Relaxed structures from a DFT study of interstitial Ta in In4AsP3 (P-43m)

They can include metastable forms and reference structures, such as a clean host or a free molecule. Learned potentials proposed many of the starting structures, and made any amorphous part.

A periodic cell (As6In24P18Ta, charge +3, atomic moments summing to 1.1 μB), relaxed in r2SCAN+rVV10:
49
Lattice="-5.9341 -5.9341 5.9341 -5.9341 5.9341 5.9341 -5.9341 0 -11.8683" pbc="T T T"
In -7.489 1.494 -7.464
As -5.911 0.07 -5.962
P -8.93 2.956 -5.972
P -8.833 -3.01 -5.891
As -11.849 -0.044 -5.914
In -10.372 1.512 -4.464
In -10.574 -4.389 -4.43
In -7.451 -1.305 -4.419
P -2.971 -0.032 -2.984
P -11.829 3.013 -3.016
P -11.932 -2.917 -2.929
P -8.922 0.08 -2.943
In -13.361 1.513 -1.699
In -10.304 -1.525 -1.578
In -4.343 -1.512 -1.453
In -7.397 1.504 -1.485
In -10.407 4.413 -1.459
In -7.472 -4.404 -1.285
As -11.871 0.041 0.014
As -5.925 -0.041 -0.012
P -8.844 3.017 -0.035
P -8.951 -2.905 0.061
In -10.349 -4.432 1.546
In -13.361 -1.689 1.494
In -7.407 -1.498 1.536
In -1.537 -1.507 1.49
Ta -13.388 1.501 1.525
In -10.159 1.521 1.507
In -4.432 1.489 1.502
In -7.402 4.424 1.541
P -14.779 0.046 2.912
P -11.926 2.914 2.918
P -11.834 -2.978 2.998
P -5.96 -3.023 2.964
P -8.857 -0.008 3
P -2.973 -0.032 2.964
P -5.914 2.949 2.969
In -7.49 -4.435 4.428
In -10.344 -1.497 4.427
In -4.494 -1.509 4.356
In -7.383 1.495 4.441
P -8.926 -2.98 5.931
P -8.874 2.91 5.941
As -5.97 5.912 5.905
As -11.842 -0.026 5.952
In -7.484 -1.51 7.41
In -10.366 1.512 7.441
P -8.927 -0.018 8.877
In -10.372 -1.499 10.347

A periodic cell (As6In24P18Ta, charge +1), relaxed in r2SCAN+rVV10:
49
Lattice="-5.9341 -5.9341 5.9341 -5.9341 5.9341 5.9341 -5.9341 0 -11.8683" pbc="T T T"
In -7.504 1.454 -7.442
In -10.346 4.353 -7.423
As -5.886 -0.022 -6.027
As -11.804 -0.085 -5.946
P -8.886 2.934 -5.91
P -8.845 -3.066 -5.814
In -10.681 -4.379 -4.405
In -7.454 -1.324 -4.437
In -10.384 1.483 -4.421
In -4.47 1.459 -4.418
P -12.051 -2.894 -2.955
P -3.011 -0.054 -2.993
P -11.9 2.999 -3.039
P -5.99 2.951 -3.04
P -8.954 -0.001 -2.92
In -13.363 1.446 -1.678
In -10.348 -1.668 -1.561
In -10.318 4.353 -1.577
In -4.394 -1.642 -1.541
In -7.439 1.494 -1.51
In -7.506 -4.41 -1.251
As -11.597 0.199 -0.25
As -5.909 -0.055 -0.071
P -8.818 3.034 -0.008
P -8.941 -2.911 0.12
In -13.283 -1.438 1.352
In -1.545 -1.488 1.46
In -7.417 -1.44 1.526
Ta -13.427 1.315 1.494
In -10.176 1.512 1.473
In -4.452 1.477 1.482
In -7.387 4.449 1.542
P -6 -3.019 2.936
P -2.998 -0.035 2.947
P -12.016 2.852 2.878
P -8.889 -0.006 3.01
P -5.936 2.926 2.974
P -15.019 0.318 3.083
In -10.403 -1.568 4.347
In -7.524 -4.45 4.39
In -4.416 -1.627 4.363
In -7.387 1.458 4.463
P -8.952 -2.984 5.896
As -11.824 -0.045 5.922
As -5.981 5.904 5.854
P -8.876 2.892 5.951
In -7.537 -1.456 7.364
In -10.393 1.507 7.437
P -8.98 -0.034 8.883

A periodic cell (As6In24P18Ta, charge +1, atomic moments summing to 1.3 μB), relaxed in r2SCAN+rVV10:
49
Lattice="-5.9341 -5.9341 5.9341 -5.9341 5.9341 5.9341 -5.9341 0 -11.8683" pbc="T T T"
P -8.898 -0.03 -8.876
In -10.367 -1.575 -7.427
In -7.453 1.464 -7.396
P -8.938 -3.188 -5.989
As -11.816 -5.834 -5.914
As -5.925 -0.056 -5.939
As -11.878 -0.039 -5.908
P -8.854 2.957 -5.878
In -7.48 -1.628 -4.489
In -4.4 1.442 -4.427
In -10.321 1.453 -4.444
In -10.58 -4.253 -4.215
P -11.689 3.134 -3.116
P -5.913 -2.926 -2.961
P -8.885 -0.057 -2.987
P -2.918 0 -2.936
P -5.833 2.894 -2.882
P -11.988 -2.829 -2.812
P -14.849 0.15 -2.797
In -13.14 1.723 -1.753
In -7.421 -4.396 -1.56
In -10.244 4.519 -1.554
In -4.398 -1.5 -1.503
In -7.447 1.457 -1.514
In -10.357 -1.452 -1.43
Ta -14.922 -0.021 -0.093
P -8.921 -2.995 -0.01
As -5.933 -0.026 -0.004
As -11.958 0.077 -0.022
P -8.902 2.961 -0.041
In -1.501 -1.454 1.446
In -7.48 -1.502 1.483
In -4.397 1.453 1.488
In -10.398 1.552 1.505
In -7.458 4.442 1.468
In -13.215 -1.676 1.589
P -14.784 0.059 2.803
P -5.977 -2.918 2.948
P -8.945 -0.002 2.934
P -6.018 2.859 2.886
In -4.575 4.195 4.344
In -7.421 -4.359 4.435
In -7.478 1.443 4.447
In -10.333 -1.478 4.484
As -11.868 0.034 5.942
P -8.889 2.957 5.941
P -8.891 -2.94 5.988
In -7.542 -1.406 7.538
In -10.378 1.559 7.493

A periodic cell (As6In24P18Ta, charge +1, atomic moments summing to 2.4 μB), relaxed in r2SCAN+rVV10:
49
Lattice="-5.9341 -5.9341 5.9341 -5.9341 5.9341 5.9341 -5.9341 0 -11.8683" pbc="T T T"
P -8.896 -0.009 -8.841
In -10.355 -1.576 -7.398
In -7.505 1.566 -7.364
As -5.942 -0.005 -5.964
P -8.9 -3.152 -5.934
As -11.86 -0.004 -5.908
P -8.9 3.192 -5.935
In -7.445 -1.575 -4.47
In -10.296 1.564 -4.506
In -4.348 1.412 -4.445
In -13.456 -1.382 -4.332
In -10.589 -4.211 -4.198
P -11.715 3.156 -3.142
P -5.903 -2.926 -2.97
P -8.905 -0.007 -3.026
P -2.889 -0.033 -2.936
P -12.017 -2.78 -2.795
P -14.913 0.05 -2.759
P -5.752 2.757 -2.801
In -13.147 1.734 -1.741
In -7.411 -4.404 -1.574
In -10.279 4.551 -1.598
In -4.388 -1.525 -1.502
In -10.359 -1.418 -1.451
In -7.466 1.422 -1.477
P -8.948 2.968 -0.083
P -8.911 -2.987 -0.033
As -5.933 -0.073 -0.002
As -17.692 0.04 -0.017
Ta -14.832 0.01 -0.002
As -11.978 0.048 0.008
In -7.483 4.407 1.43
In -7.477 -1.523 1.502
In -1.51 -1.418 1.451
In -4.4 1.421 1.473
In -10.405 1.545 1.492
In -13.097 -1.714 1.72
P -14.755 0.05 2.763
P -6.115 2.755 2.794
P -8.981 -0.035 2.933
P -5.962 -2.926 2.968
In -4.702 4.21 4.213
In -7.392 -4.39 4.441
In -7.518 1.409 4.44
In -10.319 -1.531 4.505
As -11.867 0.011 5.933
P -8.851 -2.966 6.015
P -8.886 2.945 5.966
In -10.389 1.528 7.507

A periodic cell (As6In24P18Ta, charge -1), relaxed in r2SCAN+rVV10:
49
Lattice="-5.9341 -5.9341 5.9341 -5.9341 5.9341 5.9341 -5.9341 0 -11.8683" pbc="T T T"
In -10.296 -1.599 -7.416
In -7.459 1.356 -7.425
P -8.729 -3.157 -6.194
P -8.915 2.895 -6.063
As -11.823 -0.07 -5.929
As -11.786 -5.788 -5.839
As -6.048 -0.143 -5.814
In -10.376 1.572 -4.497
In -4.439 1.362 -4.405
In -10.413 -4.153 -4.182
In -7.742 -1.465 -4.1
P -11.807 3.049 -3.071
P -2.914 -0.061 -2.963
P -5.836 2.883 -2.969
P -12.08 -2.864 -2.843
P -9.059 0.226 -2.809
In -13.307 1.446 -1.835
In -4.421 -1.596 -1.569
In -16.298 -1.419 -1.475
In -7.365 1.56 -1.476
In -10.363 4.47 -1.499
In -7.756 -4.08 -1.425
In -10.477 -1.423 -1.424
P -8.787 3.046 -0.054
As -5.912 -0.063 -0.029
As -11.979 0.132 0.108
P -9.072 -2.8 0.249
In -13.334 -1.785 1.447
In -1.478 -1.458 1.431
In -10.017 1.425 1.427
In -4.416 1.489 1.488
In -7.341 4.473 1.481
In -7.327 -1.543 1.596
Ta -13.62 1.758 1.807
P -14.71 -0.257 2.82
P -11.556 2.733 2.832
P -2.985 -0.062 2.924
P -5.859 -3.048 2.969
P -8.758 -0.067 3.031
P -5.882 2.986 2.967
In -7.425 -4.46 4.418
In -10.434 -1.418 4.401
In -7.358 1.511 4.443
P -8.963 -2.989 5.839
As -12.005 0.15 5.806
P -8.848 2.955 5.913
In -7.528 -1.558 7.345
In -10.371 1.476 7.333
P -8.95 -0.062 8.764

A periodic cell (As6In24P18Ta, charge -1, atomic moments summing to 1.1 μB), relaxed in r2SCAN+rVV10:
49
Lattice="-5.9341 -5.9341 5.9341 -5.9341 5.9341 5.9341 -5.9341 0 -11.8683" pbc="T T T"
In -7.261 1.369 -7.556
In -10.241 4.29 -7.5
P -8.868 -2.839 -6.105
As -5.715 -0.2 -6.149
P -8.778 2.789 -6.053
As -11.767 5.781 -5.997
In -10.36 -4.319 -4.712
In -4.301 1.331 -4.565
In -7.335 -1.456 -4.54
In -10.289 1.356 -4.531
In -13.271 4.287 -4.427
P -11.933 -2.931 -3.132
P -5.842 2.788 -3.117
P -5.77 -2.812 -2.975
P -8.915 -0.201 -2.974
P -2.813 -0.079 -3.022
P -11.743 2.825 -2.995
P -9.415 -4.823 -2.445
Ta -9.766 -2.376 -2.075
In -9.935 4.412 -1.934
In -7.356 1.351 -1.6
In -4.277 -1.452 -1.481
In -13.375 1.492 -1.541
In -11.381 -1.112 -0.447
P -8.858 2.846 -0.127
As -5.855 -0.04 0.004
P -8.739 -2.969 0.089
As -12.791 0.469 0.908
In -4.319 1.495 1.408
In -7.406 4.291 1.409
In -10.361 1.553 1.485
In -7.376 -1.475 1.558
In -13.848 -1.821 1.945
P -2.872 -0.036 2.827
P -5.853 -3.008 2.902
P -8.906 0.015 2.925
P -5.848 2.903 2.882
In -10.32 -1.645 4.261
In -4.388 -1.449 4.269
In -7.402 1.502 4.345
In -7.296 -4.515 4.363
In -13.079 1.598 4.434
P -8.824 -3.029 5.784
As -11.776 -0.148 5.846
As -5.933 -0.046 5.811
P -8.83 2.913 5.9
In -7.484 -1.493 7.315
In -10.332 1.445 7.357
P -8.882 -0.033 8.849

A periodic cell (As6In24P18Ta, charge -3), relaxed in r2SCAN+rVV10:
49
Lattice="-5.9341 -5.9341 5.9341 -5.9341 5.9341 5.9341 -5.9341 0 -11.8683" pbc="T T T"
In -7.418 1.45 -7.431
In -10.251 -1.545 -7.33
P -9.055 2.847 -6.06
P -8.891 -3.272 -6.042
As -6.057 -0.195 -5.935
As -11.804 -5.784 -5.81
In -4.477 1.197 -4.402
In -10.51 1.532 -4.43
In -7.784 -1.459 -4.326
In -10.267 -4.687 -3.759
P -5.878 2.767 -3.053
P -12.004 -2.906 -2.962
P -11.828 3.09 -2.997
P -2.866 -0.071 -2.918
P -9.076 0.128 -2.865
In -10.161 4.866 -1.879
In -13.33 1.532 -1.757
In -4.388 -1.568 -1.474
In -10.51 -1.463 -1.464
In -7.437 1.54 -1.504
In -7.719 -3.805 -1.43
P -8.896 3.121 -0.202
As -5.992 -0.067 0.004
As -11.989 0.111 0.034
P -9.174 -2.808 0.312
In -13.433 -1.825 1.366
In -10.104 1.538 1.35
In -7.42 4.438 1.415
In -1.475 -1.464 1.456
In -4.441 1.486 1.479
In -7.448 -1.5 1.661
Ta -13.404 1.708 1.857
P -11.525 3.178 2.591
P -2.981 -0.021 2.943
P -5.968 2.95 2.941
P -8.945 0.012 3.026
P -5.904 -2.948 3.061
P -13.522 -0.286 3.283
In -10.756 -1.308 4.3
In -7.457 -4.399 4.496
In -7.458 1.509 4.456
In -4.555 4.489 4.454
P -9.103 -2.914 5.795
As -5.984 -0.075 5.94
As -12.027 0.282 5.956
P -8.892 2.929 6.013
In -7.602 -1.592 7.36
In -10.385 1.484 7.525
P -8.943 -0.082 8.878

A periodic cell (As6In24P18Ta, charge -3, atomic moments summing to 1.1 μB), relaxed in r2SCAN+rVV10:
49
Lattice="-5.9341 -5.9341 5.9341 -5.9341 5.9341 5.9341 -5.9341 0 -11.8683" pbc="T T T"
In -7.436 1.492 -7.476
In -10.343 -1.539 -7.332
As -5.841 -0.054 -6.103
P -9.06 2.838 -6.046
P -8.784 -3.008 -5.93
As -11.863 -5.794 -5.827
In -7.447 -1.295 -4.509
In -4.386 1.265 -4.404
In -10.466 1.474 -4.413
In -13.353 4.439 -4.445
In -10.247 -4.763 -3.868
P -11.957 -2.949 -3.026
P -5.864 2.712 -3.016
P -11.829 3.026 -2.988
P -2.906 -0.108 -2.886
P -8.954 0.019 -2.949
In -10.069 4.785 -2.008
In -13.364 1.562 -1.657
In -7.727 -3.842 -1.459
In -10.449 -1.504 -1.538
In -7.464 1.508 -1.488
In -4.457 -1.564 -1.42
P -8.933 3.094 -0.194
As -11.991 -0.005 -0.032
As -6.005 -0.032 0.065
P -9.127 -2.769 0.299
In -13.367 -1.874 1.346
In -10.23 1.539 1.304
In -7.454 4.424 1.428
In -4.45 1.504 1.526
In -7.479 -1.449 1.704
Ta -13.398 1.639 1.792
P -11.626 3.142 2.684
P -2.998 -0.047 2.974
P -9.018 0.068 3.02
P -5.995 2.958 2.97
P -5.968 -2.958 3.089
P -13.474 -0.337 3.274
In -10.8 -1.297 4.305
In -7.542 -4.396 4.524
In -7.508 1.523 4.465
In -4.576 4.477 4.477
P -9.135 -2.876 5.854
As -6.025 -0.055 5.958
As -12.063 0.287 5.984
P -8.935 2.93 6.038
In -7.606 -1.566 7.417
In -10.427 1.488 7.557
P -8.966 -0.038 8.948

A periodic cell (As6In24P18Ta, charge +5), relaxed in r2SCAN+rVV10:
49
Lattice="-5.9341 -5.9341 5.9341 -5.9341 5.9341 5.9341 -5.9341 0 -11.8683" pbc="T T T"
In -7.52 1.506 -7.45
As -5.901 0.096 -5.98
P -8.959 2.96 -5.957
As -11.883 -0.028 -5.893
P -8.825 -3.029 -5.828
In -10.39 1.504 -4.457
In -10.655 -4.395 -4.41
In -7.45 -1.235 -4.419
P -2.968 -0.012 -2.983
P -11.848 3.023 -3.035
P -11.979 -2.894 -2.912
P -8.954 0.086 -2.91
P -5.912 2.959 -2.91
In -13.387 1.533 -1.738
In -10.281 -1.597 -1.594
In -7.403 1.501 -1.472
In -4.301 -1.414 -1.386
In -10.464 4.319 -1.396
In -7.469 -4.389 -1.219
As -5.949 -0.025 0.014
As -0.052 -0.014 -0.047
P -8.824 3.022 -0.011
P -8.966 -2.891 0.104
As -11.925 0.073 0.055
In -13.383 -1.733 1.515
In -1.553 -1.482 1.476
Ta -13.376 1.5 1.506
In -10.122 1.528 1.525
In -4.443 1.508 1.51
In -10.366 -4.427 1.572
In -7.415 -1.477 1.566
In -7.391 4.444 1.566
P -14.77 0.113 2.903
P -11.982 2.905 2.894
P -5.963 -3.007 2.98
P -8.865 0 3.031
P -2.973 -0.015 2.961
P -5.916 2.962 2.981
In -4.565 -1.41 4.311
In -7.504 -4.403 4.439
In -10.353 -1.488 4.443
In -7.386 1.524 4.446
P -8.945 -2.97 5.937
P -8.889 2.926 5.936
As -11.835 -0.014 5.974
In -7.523 -1.492 7.41
In -10.377 1.548 7.446
P -8.957 0.001 8.878
In -10.378 -1.491 10.35

A periodic cell (As6In24P18Ta, charge -2, atomic moments summing to 0.6 μB), relaxed in r2SCAN+rVV10:
49
Lattice="-5.9341 -5.9341 5.9341 -5.9341 5.9341 5.9341 -5.9341 0 -11.8683" pbc="T T T"
P -8.927 -0.06 -8.87
In -7.446 1.491 -7.452
In -10.357 -1.56 -7.331
As -5.832 -0.017 -6.063
P -9.062 2.856 -6.037
As -11.926 -5.847 -5.866
P -8.846 -3.027 -5.834
In -7.379 -1.371 -4.52
In -4.464 1.4 -4.373
In -10.429 1.463 -4.382
In -10.322 -4.87 -3.929
P -5.96 2.936 -3.067
P -11.94 -2.988 -3.021
P -8.889 -0.006 -2.964
P -11.85 3.017 -2.989
P -2.964 -0.063 -2.943
P -14.882 -0.009 -2.895
In -10.131 4.756 -1.95
In -7.914 -3.777 -1.6
In -10.421 -1.516 -1.585
In -13.377 1.603 -1.594
In -4.463 -1.559 -1.474
In -7.47 1.587 -1.525
P -8.956 3.102 -0.154
As -11.827 0.088 -0.054
As -5.985 0.011 -0.007
P -9.092 -2.732 0.284
In -13.454 -1.633 1.229
In -10.127 1.531 1.421
In -7.444 4.464 1.404
In -4.454 1.475 1.548
In -7.403 -1.424 1.658
Ta -13.483 1.356 1.755
P -11.723 2.986 2.759
P -6.001 2.967 2.949
P -5.955 -2.978 3.062
P -8.934 0.014 3.068
P -13.455 -0.348 3.437
In -10.622 -1.388 4.433
In -7.547 -4.41 4.482
In -7.47 1.537 4.482
In -4.576 4.472 4.455
P -9.058 -2.921 5.923
As -12.059 0.263 5.892
As -5.991 -0.041 5.971
P -8.969 2.919 6.003
In -7.465 4.407 7.411
In -7.557 -1.532 7.457
In -10.439 1.446 7.519

A periodic cell (As6In24P18Ta, charge -2, atomic moments summing to 1.7 μB), relaxed in r2SCAN+rVV10:
49
Lattice="-5.9341 -5.9341 5.9341 -5.9341 5.9341 5.9341 -5.9341 0 -11.8683" pbc="T T T"
In -10.344 -1.544 -7.366
In -7.462 1.488 -7.445
As -5.912 -0.062 -6.032
P -9.077 2.87 -6.044
As -11.878 -5.803 -5.87
P -8.86 -3.066 -5.925
In -7.493 -1.39 -4.489
In -4.492 1.351 -4.383
In -10.45 1.472 -4.402
In -10.337 -4.802 -3.865
P -5.854 -2.837 -3.066
P -5.981 2.892 -3.091
P -11.979 -2.964 -3
P -2.918 -0.034 -2.96
P -11.82 3.051 -3.011
P -14.853 -0.025 -2.905
P -8.951 0.005 -2.946
In -10.153 4.801 -1.91
In -10.43 -1.543 -1.559
In -13.342 1.609 -1.646
In -4.383 -1.5 -1.459
In -7.494 1.574 -1.518
In -7.501 -4.012 -1.328
As -11.869 0.078 -0.063
P -8.993 3.09 -0.127
As -5.995 0.003 -0.014
P -9.079 -2.845 0.193
In -13.487 -1.613 1.232
In -10.254 1.563 1.44
In -7.467 4.425 1.422
In -4.457 1.482 1.519
In -7.472 -1.442 1.595
Ta -13.495 1.477 1.767
P -5.991 2.959 2.945
P -5.968 -2.939 3.028
P -8.971 0.035 3.02
P -2.988 -0.044 2.967
P -13.526 -0.388 3.417
In -10.638 -1.412 4.349
In -4.574 4.484 4.441
In -7.508 -4.388 4.473
In -7.473 1.519 4.457
P -9.068 -2.918 5.879
As -5.993 -0.05 5.949
As -11.917 0.179 6.005
P -8.922 2.938 5.999
In -7.574 -1.542 7.421
In -7.422 4.447 7.393
In -10.363 1.508 7.565

A periodic cell (As6In24P18Ta, atomic moments summing to 0.6 μB), relaxed in r2SCAN+rVV10:
49
Lattice="-5.9341 -5.9341 5.9341 -5.9341 5.9341 5.9341 -5.9341 0 -11.8683" pbc="T T T"
In -7.397 1.409 -7.459
In -10.245 -1.549 -7.371
P -8.755 -3.224 -6.078
P -8.901 2.913 -6.078
As -11.822 -0.046 -5.927
As -6.077 -0.116 -5.801
In -10.376 1.592 -4.502
In -10.455 -4.419 -4.443
In -4.503 1.401 -4.382
In -7.738 -1.469 -4.063
P -2.944 -0.018 -2.974
P -11.814 3.056 -3.043
P -11.873 -2.965 -2.934
P -9.068 0.224 -2.81
In -13.355 1.436 -1.848
In -4.355 -1.541 -1.499
In -7.373 1.563 -1.486
In -7.721 -4.047 -1.371
In -10.446 -1.434 -1.413
In -10.391 4.462 -1.428
As -5.935 -0.061 -0.024
P -8.798 3.03 -0.047
As -12.002 0.142 0.08
P -9.072 -2.797 0.28
In -10.041 1.41 1.421
In -13.4 -1.705 1.451
In -1.506 -1.487 1.466
In -4.425 1.474 1.481
In -7.386 4.478 1.491
In -7.313 -1.536 1.634
Ta -13.475 1.764 1.883
P -14.839 -0.157 2.808
P -11.484 2.84 2.839
P -2.959 -0.032 2.94
P -5.911 2.967 2.926
P -11.831 -2.974 2.976
P -5.807 -3.021 3.007
P -8.779 -0.058 3.035
In -7.458 -4.406 4.369
In -10.42 -1.419 4.434
In -7.368 1.514 4.429
As -12.011 0.137 5.826
As -5.962 -5.925 5.875
P -8.95 -2.984 5.867
P -8.843 2.935 5.932
In -10.38 1.467 7.341
In -7.439 -1.609 7.362
P -8.931 -0.104 8.718
In -10.353 -1.482 10.31

A periodic cell (As6In24P18Ta, atomic moments summing to 1.7 μB), relaxed in r2SCAN+rVV10:
49
Lattice="-5.9341 -5.9341 5.9341 -5.9341 5.9341 5.9341 -5.9341 0 -11.8683" pbc="T T T"
In -7.458 1.463 -7.52
In -10.318 -1.567 -7.437
As -5.944 0.021 -5.97
P -8.915 2.891 -6.034
P -8.808 -3.066 -5.915
As -11.82 -0.035 -5.929
In -10.514 -4.427 -4.408
In -7.445 -1.39 -4.374
In -4.442 1.438 -4.375
In -10.346 1.517 -4.436
In -13.352 4.421 -4.437
P -11.908 -2.922 -2.952
P -2.982 -0.059 -2.95
P -5.899 2.94 -2.961
P -11.815 2.997 -2.987
P -8.922 0.042 -2.92
In -13.357 1.492 -1.658
In -10.379 -1.487 -1.469
In -7.378 1.493 -1.52
In -10.327 4.421 -1.464
In -7.678 -4.16 -1.411
In -4.402 -1.584 -1.449
As -0.058 0.015 -0.055
P -8.763 3.004 -0.068
As -5.93 -0.042 0.01
As -11.898 0.089 0.062
P -9.007 -2.829 0.223
In -13.36 -1.705 1.43
In -10.082 1.503 1.453
In -4.428 1.499 1.496
In -7.388 4.472 1.507
In -7.374 -1.487 1.626
Ta -13.481 1.592 1.849
P -14.952 -0.233 2.709
P -11.616 3.023 2.736
P -2.976 -0.044 2.926
P -5.914 -3.022 2.998
P -8.842 -0.007 3.046
P -5.919 2.971 2.957
In -7.524 -4.417 4.4
In -10.443 -1.429 4.437
In -7.382 1.516 4.457
P -8.963 -2.94 5.905
As -11.98 0.125 5.869
P -8.857 2.916 5.979
In -7.466 -1.515 7.391
In -10.385 1.474 7.42
P -8.924 -0.039 8.856
In -10.367 -1.497 10.361

A periodic cell (As6In24P18Ta, charge +2, atomic moments summing to 0.6 μB), relaxed in r2SCAN+rVV10:
49
Lattice="-5.9341 -5.9341 5.9341 -5.9341 5.9341 5.9341 -5.9341 0 -11.8683" pbc="T T T"
In -7.499 1.441 -7.447
In -10.341 4.369 -7.424
As -5.904 -0.038 -6.007
P -8.836 -3.12 -5.856
As -11.829 -0.077 -5.935
P -8.884 2.927 -5.929
In -10.688 -4.36 -4.397
In -7.458 -1.39 -4.438
In -4.463 1.444 -4.419
In -10.357 1.468 -4.443
P -11.855 3.033 -3.099
P -3.006 -0.07 -2.998
P -5.972 2.93 -3.027
P -12.06 -2.889 -2.947
P -8.958 -0.033 -2.928
In -13.333 1.512 -1.767
In -10.334 4.346 -1.553
In -10.386 -1.643 -1.529
In -4.395 -1.604 -1.513
In -7.435 1.468 -1.532
In -7.527 -4.374 -1.216
As -11.665 0.244 -0.221
As -5.921 -0.057 -0.058
P -8.782 3.035 -0.036
P -8.965 -2.882 0.145
In -13.304 -1.505 1.396
In -1.547 -1.467 1.429
In -10.123 1.527 1.448
Ta -13.425 1.249 1.524
In -4.442 1.468 1.486
In -7.365 4.446 1.54
In -7.414 -1.438 1.552
P -5.987 -3.019 2.94
P -11.987 2.808 2.884
P -2.997 -0.059 2.954
P -8.891 0.001 3.015
P -5.915 2.929 2.972
P -15.033 0.329 3.119
In -7.524 -4.448 4.386
In -10.409 -1.558 4.356
In -4.457 -1.597 4.371
In -7.383 1.474 4.449
As -5.969 5.925 5.848
P -8.959 -2.989 5.893
As -11.833 -0.026 5.917
P -8.882 2.903 5.931
In -7.557 -1.466 7.367
In -10.387 1.513 7.425
P -8.974 -0.015 8.88

A periodic cell (As6In24P18Ta, charge +2, atomic moments summing to 1.7 μB), relaxed in r2SCAN+rVV10:
49
Lattice="-5.9341 -5.9341 5.9341 -5.9341 5.9341 5.9341 -5.9341 0 -11.8683" pbc="T T T"
In -7.487 1.48 -7.459
As -5.885 0.016 -6.019
P -8.937 2.944 -5.967
P -8.864 -3.001 -5.911
In -10.394 1.493 -4.473
In -10.565 -4.41 -4.413
In -7.449 -1.306 -4.449
In -4.454 1.487 -4.419
P -11.959 -2.935 -2.958
P -2.987 -0.029 -3.002
P -8.938 0.052 -2.959
P -5.94 2.942 -2.961
P -11.869 2.976 -3.031
In -13.359 1.481 -1.663
In -10.32 -1.573 -1.593
In -4.365 -1.532 -1.495
In -7.421 1.484 -1.493
In -10.353 4.345 -1.534
In -7.505 -4.409 -1.333
As -5.929 -0.057 -0.027
As -11.857 -0.03 -0.043
P -8.865 2.969 -0.017
P -8.958 -2.928 0.056
In -13.374 -1.637 1.475
In -7.431 -1.5 1.522
In -1.544 -1.51 1.473
Ta -13.406 1.531 1.507
In -10.242 1.474 1.47
In -4.45 1.479 1.492
In -7.425 4.418 1.517
P -5.974 -3.023 2.948
P -2.984 -0.032 2.949
P -14.835 0.05 2.927
P -11.943 2.931 2.92
P -8.889 -0.015 2.982
P -5.938 2.942 2.957
In -4.481 -1.533 4.348
In -7.498 -4.445 4.413
In -10.37 -1.52 4.403
In -7.412 1.483 4.427
In -4.444 4.412 4.404
P -8.944 -2.991 5.915
As -5.932 -0.06 5.924
As -11.866 -0.031 5.922
P -8.895 2.908 5.928
As -5.972 5.909 5.891
In -7.505 -1.509 7.396
In -10.388 1.497 7.424
P -8.944 -0.02 8.871

A periodic cell (As6In24P18Ta, charge +4, atomic moments summing to 0.6 μB), relaxed in r2SCAN+rVV10:
49
Lattice="-5.9341 -5.9341 5.9341 -5.9341 5.9341 5.9341 -5.9341 0 -11.8683" pbc="T T T"
In -7.494 1.488 -7.46
As -5.902 0.068 -5.971
P -8.939 2.951 -5.978
P -8.827 -3.038 -5.885
As -11.87 -0.035 -5.897
In -10.365 1.503 -4.468
In -10.615 -4.382 -4.419
In -7.44 -1.293 -4.419
P -2.957 -0.027 -3
P -11.83 3.01 -3.04
P -11.945 -2.905 -2.91
P -8.927 0.07 -2.936
P -5.897 2.948 -2.927
In -13.361 1.521 -1.729
In -10.285 -1.549 -1.566
In -7.394 1.492 -1.486
In -10.427 4.378 -1.458
In -4.307 -1.465 -1.436
In -7.46 -4.387 -1.267
As -11.897 0.044 0.043
As -5.93 -0.046 -0.008
P -8.831 3.017 -0.044
P -8.946 -2.906 0.082
In -10.354 -4.435 1.55
In -13.366 -1.73 1.496
In -1.542 -1.502 1.473
Ta -13.388 1.5 1.509
In -10.125 1.542 1.516
In -4.43 1.484 1.502
In -7.388 4.423 1.536
In -7.4 -1.496 1.552
P -14.765 0.061 2.89
P -11.937 2.897 2.91
P -5.948 -3.022 2.977
P -8.858 -0.011 3.007
P -2.968 -0.038 2.962
P -5.91 2.948 2.967
In -4.535 -1.457 4.347
In -7.491 -4.431 4.428
In -10.343 -1.501 4.432
In -7.38 1.5 4.435
P -8.928 -2.987 5.931
As -11.835 -0.021 5.95
P -8.88 2.911 5.925
As -5.968 5.913 5.896
In -7.499 -1.514 7.411
In -10.365 1.521 7.437
P -8.933 -0.014 8.873
In -10.371 -1.5 10.34

A periodic cell (As6In24P18Ta, charge +2, atomic moments summing to 0.6 μB), relaxed in r2SCAN+rVV10:
49
Lattice="-5.9341 -5.9341 5.9341 -5.9341 5.9341 5.9341 -5.9341 0 -11.8683" pbc="T T T"
P -8.824 -0.046 -8.856
In -10.289 -1.548 -7.424
In -7.37 1.461 -7.371
P -8.926 2.956 -5.998
P -8.859 -3.027 -5.922
As -11.845 -0.085 -5.934
As -5.836 0.018 -5.842
In -10.438 -4.393 -4.473
In -7.397 -1.54 -4.464
In -10.41 1.555 -4.507
In -13.364 4.37 -4.424
P -8.864 0.078 -3.14
P -11.911 -2.982 -2.976
P -2.888 -0.182 -2.914
P -11.88 2.906 -2.941
In -10.313 -1.436 -1.807
In -7.424 1.413 -1.553
In -4.413 -1.628 -1.491
In -13.425 1.432 -1.547
In -10.411 4.39 -1.481
P -8.762 -2.665 -0.202
P -8.881 2.907 -0.072
As -11.845 -0.151 0.025
As -5.792 0.049 -0.048
Ta -10.341 -1.786 1.505
In -7.175 -1.493 1.467
In -10.386 1.586 1.477
In -7.423 4.296 1.483
In -13.681 -1.456 1.557
In -4.316 1.469 1.563
In -10.179 -4.505 1.672
P -9.01 -0.156 2.865
P -5.945 2.845 2.939
P -5.9 -3.002 3.014
P -14.999 0.076 3.006
P -11.914 2.918 2.991
P -12.059 -2.705 3.067
In -7.434 -4.502 4.411
In -13.418 1.43 4.429
In -4.491 4.375 4.388
In -7.411 1.411 4.451
In -10.417 -1.525 4.666
P -8.86 -3.027 5.936
P -8.884 2.873 5.938
As -5.937 5.88 5.932
As -11.919 0.043 6.037
In -7.455 -1.531 7.435
In -10.335 1.498 7.494
P -8.935 -0.08 8.891
